Relaxed crystal structures

PtCu2Si3 (P63/mmc), relaxed in r2SCAN:
{"group": "P6_3/mmc", "cell": {"a": 4.951, "c": 7.881}, "sites": [["Pt", "2a", 0, 0, 0], ["Cu", "4f", "1/3", "2/3", 0.5944], ["Si", "6h", 0.1752, 0.3504, 0.25]]}

Mo3Au2Si6 (I4/mmm), relaxed in r2SCAN:
{"group": "I4/mmm", "cell": {"a": 3.179, "c": 31.14}, "sites": [["Mo", "2a", 0, 0, 0], ["Mo", "4e", 0, 0, 0.3744], ["Si", "4e", 0, 0, 0.458], ["Si", "4e", 0, 0, 0.0845], ["Si", "4e", 0, 0, 0.1678], ["Au", "4e", 0, 0, 0.281]]}

Mo3Au2Si4 (I4/mmm), relaxed in r2SCAN:
{"group": "I4/mmm", "cell": {"a": 3.168, "c": 26.131}, "sites": [["Mo", "2a", 0, 0, 0], ["Mo", "4e", 0, 0, 0.3515], ["Si", "4e", 0, 0, 0.4497], ["Si", "4e", 0, 0, 0.1021], ["Au", "4e", 0, 0, 0.2171]]}

W9Au6Si16 (I4/mmm), relaxed in r2SCAN:
{"group": "I4/mmm", "cell": {"a": 3.197, "c": 86.82}, "sites": [["W", "2a", 0, 0, 0], ["W", "4e", 0, 0, 0.455], ["W", "4e", 0, 0, 0.09], ["W", "4e", 0, 0, 0.3649], ["W", "4e", 0, 0, 0.1796], ["Si", "4e", 0, 0, 0.4851], ["Si", "4e", 0, 0, 0.0302], ["Si", "4e", 0, 0, 0.06], ["Si", "4e", 0, 0, 0.4247], ["Si", "4e", 0, 0, 0.3949], ["Si", "4e", 0, 0, 0.1203], ["Si", "4e", 0, 0, 0.1503], ["Si", "4e", 0, 0, 0.3341], ["Au", "4e", 0, 0, 0.2998], ["Au", "4e", 0, 0, 0.22], ["Au", "4e", 0, 0, 0.2599]]}

Mo3Au2Si6 (Immm), relaxed in r2SCAN:
{"group": "Immm", "cell": {"a": 3.22, "b": 3.202, "c": 31.329}, "sites": [["Mo", "2a", 0, 0, 0], ["Mo", "4i", 0, 0, 0.3761], ["Si", "4i", 0, 0, 0.4587], ["Si", "4i", 0, 0, 0.0831], ["Si", "4i", 0, 0, 0.1631], ["Au", "4j", 0.5, 0, 0.2213]]}

Cr3Au2Si6 (Immm), relaxed in r2SCAN:
{"group": "Immm", "cell": {"a": 3.018, "b": 3.051, "c": 31.722}, "sites": [["Cr", "2a", 0, 0, 0], ["Cr", "4i", 0, 0, 0.3827], ["Si", "4i", 0, 0, 0.4615], ["Si", "4i", 0, 0, 0.0797], ["Si", "4i", 0, 0, 0.1567], ["Au", "4j", 0.5, 0, 0.2185]]}

Cr3Au2Si6 (Immm), relaxed in r2SCAN:
{"group": "Immm", "cell": {"a": 3.039, "b": 3.047, "c": 91.899}, "sites": [["Cr", "2a", 0, 0, 0], ["Cr", "4i", 0, 0, 0.4593], ["Cr", "4i", 0, 0, 0.0814], ["Cr", "4i", 0, 0, 0.3779], ["Cr", "4i", 0, 0, 0.1626], ["Si", "4i", 0, 0, 0.4868], ["Si", "4i", 0, 0, 0.0275], ["Si", "4i", 0, 0, 0.054], ["Si", "4i", 0, 0, 0.4318], ["Si", "4i", 0, 0, 0.4053], ["Si", "4i", 0, 0, 0.109], ["Si", "4i", 0, 0, 0.1355], ["Si", "4i", 0, 0, 0.3503], ["Si", "4i", 0, 0, 0.3238], ["Au", "4j", 0.5, 0, 0.3025], ["Au", "4j", 0.5, 0, 0.2189], ["Au", "4j", 0.5, 0, 0.2603]]}

W3Au2Si6 (Immm), relaxed in r2SCAN:
{"group": "Immm", "cell": {"a": 3.209, "b": 3.208, "c": 31.553}, "sites": [["W", "2a", 0, 0, 0], ["W", "4i", 0, 0, 0.3772], ["Si", "4i", 0, 0, 0.4587], ["Si", "4i", 0, 0, 0.0826], ["Si", "4i", 0, 0, 0.163], ["Au", "4j", 0.5, 0, 0.2214]]}

W2MoAu2Si5 (Pmmn), relaxed in r2SCAN:
{"group": "Pmmn", "origin": 2, "cell": {"a": 3.195, "b": 3.196, "c": 56.864}, "sites": [["W", "2a", 0.25, 0.25, 0.9656], ["W", "2a", 0.25, 0.25, 0.1028], ["W", "2a", 0.25, 0.25, 0.8673], ["W", "2a", 0.25, 0.25, 0.201], ["Mo", "2a", 0.25, 0.25, 0.7302], ["Mo", "2a", 0.25, 0.25, 0.3382], ["Si", "2a", 0.25, 0.25, 0.0117], ["Si", "2a", 0.25, 0.25, 0.0574], ["Si", "2a", 0.25, 0.25, 0.9187], ["Si", "2a", 0.25, 0.25, 0.1542], ["Si", "2a", 0.25, 0.25, 0.8218], ["Si", "2a", 0.25, 0.25, 0.7762], ["Si", "2a", 0.25, 0.25, 0.2473], ["Si", "2a", 0.25, 0.25, 0.2928], ["Si", "2a", 0.25, 0.25, 0.6842], ["Si", "2a", 0.25, 0.25, 0.6398], ["Au", "2b", 0.25, 0.75, 0.3926], ["Au", "2b", 0.25, 0.75, 0.576], ["Au", "2b", 0.25, 0.75, 0.4544], ["Au", "2b", 0.25, 0.75, 0.5152]]}

Nb4Mo7Au6Si20 (I4/mmm), relaxed in r2SCAN:
{"group": "I4/mmm", "cell": {"a": 3.209, "c": 103.805}, "sites": [["Mo", "2a", 0, 0, 0], ["Mo", "4e", 0, 0, 0.4624], ["Mo", "4e", 0, 0, 0.3848], ["Mo", "4e", 0, 0, 0.1529], ["Nb", "4e", 0, 0, 0.0764], ["Nb", "4e", 0, 0, 0.3085], ["Si", "4e", 0, 0, 0.4876], ["Si", "4e", 0, 0, 0.0253], ["Si", "4e", 0, 0, 0.0503], ["Si", "4e", 0, 0, 0.4369], ["Si", "4e", 0, 0, 0.4103], ["Si", "4e", 0, 0, 0.1025], ["Si", "4e", 0, 0, 0.1275], ["Si", "4e", 0, 0, 0.3596], ["Si", "4e", 0, 0, 0.3345], ["Si", "4e", 0, 0, 0.1779], ["Au", "4e", 0, 0, 0.2086], ["Au", "4e", 0, 0, 0.2748], ["Au", "4e", 0, 0, 0.2418]]}

W2MoAu2Si5 (Pmmn), relaxed in r2SCAN:
{"group": "Pmmn", "origin": 2, "cell": {"a": 3.195, "b": 3.194, "c": 113.143}, "sites": [["W", "2a", 0.25, 0.25, 0.9827], ["W", "2a", 0.25, 0.25, 0.0516], ["W", "2a", 0.25, 0.25, 0.9333], ["W", "2a", 0.25, 0.25, 0.1011], ["W", "2a", 0.25, 0.25, 0.8644], ["W", "2a", 0.25, 0.25, 0.17], ["W", "2a", 0.25, 0.25, 0.8149], ["W", "2a", 0.25, 0.25, 0.2194], ["Mo", "2a", 0.25, 0.25, 0.746], ["Mo", "2a", 0.25, 0.25, 0.2885], ["Mo", "2a", 0.25, 0.25, 0.6769], ["Mo", "2a", 0.25, 0.25, 0.3575], ["Si", "2a", 0.25, 0.25, 0.0059], ["Si", "2a", 0.25, 0.25, 0.0288], ["Si", "2a", 0.25, 0.25, 0.9591], ["Si", "2a", 0.25, 0.25, 0.0775], ["Si", "2a", 0.25, 0.25, 0.9105], ["Si", "2a", 0.25, 0.25, 0.8875], ["Si", "2a", 0.25, 0.25, 0.1242], ["Si", "2a", 0.25, 0.25, 0.1472], ["Si", "2a", 0.25, 0.25, 0.8408], ["Si", "2a", 0.25, 0.25, 0.1959], ["Si", "2a", 0.25, 0.25, 0.7921], ["Si", "2a", 0.25, 0.25, 0.7692], ["Si", "2a", 0.25, 0.25, 0.2426], ["Si", "2a", 0.25, 0.25, 0.2654], ["Si", "2a", 0.25, 0.25, 0.7228], ["Si", "2a", 0.25, 0.25, 0.7], ["Si", "2a", 0.25, 0.25, 0.3118], ["Si", "2a", 0.25, 0.25, 0.3346], ["Si", "2a", 0.25, 0.25, 0.6538], ["Si", "2a", 0.25, 0.25, 0.6315], ["Au", "2b", 0.25, 0.75, 0.3848], ["Au", "2b", 0.25, 0.75, 0.5994], ["Au", "2b", 0.25, 0.75, 0.4159], ["Au", "2b", 0.25, 0.75, 0.5688], ["Au", "2b", 0.25, 0.75, 0.4465], ["Au", "2b", 0.25, 0.75, 0.5382], ["Au", "2b", 0.25, 0.75, 0.4771], ["Au", "2b", 0.25, 0.75, 0.5076]]}

W2MoAu2Si5 (P4/nmm), relaxed in r2SCAN:
{"group": "P4/nmm", "origin": 2, "cell": {"a": 3.188, "c": 58.059}, "sites": [["W", "2c", 0.25, 0.25, 0.9663], ["W", "2c", 0.25, 0.25, 0.1007], ["W", "2c", 0.25, 0.25, 0.8699], ["W", "2c", 0.25, 0.25, 0.197], ["Mo", "2c", 0.25, 0.25, 0.7355], ["Mo", "2c", 0.25, 0.25, 0.3313], ["Si", "2c", 0.25, 0.25, 0.0115], ["Si", "2c", 0.25, 0.25, 0.0562], ["Si", "2c", 0.25, 0.25, 0.9203], ["Si", "2c", 0.25, 0.25, 0.1513], ["Si", "2c", 0.25, 0.25, 0.8253], ["Si", "2c", 0.25, 0.25, 0.7805], ["Si", "2c", 0.25, 0.25, 0.2426], ["Si", "2c", 0.25, 0.25, 0.2872], ["Si", "2c", 0.25, 0.25, 0.6901], ["Si", "2c", 0.25, 0.25, 0.6457], ["Au", "2c", 0.25, 0.25, 0.6049], ["Au", "2c", 0.25, 0.25, 0.4255], ["Au", "2c", 0.25, 0.25, 0.5449], ["Au", "2c", 0.25, 0.25, 0.4852]]}
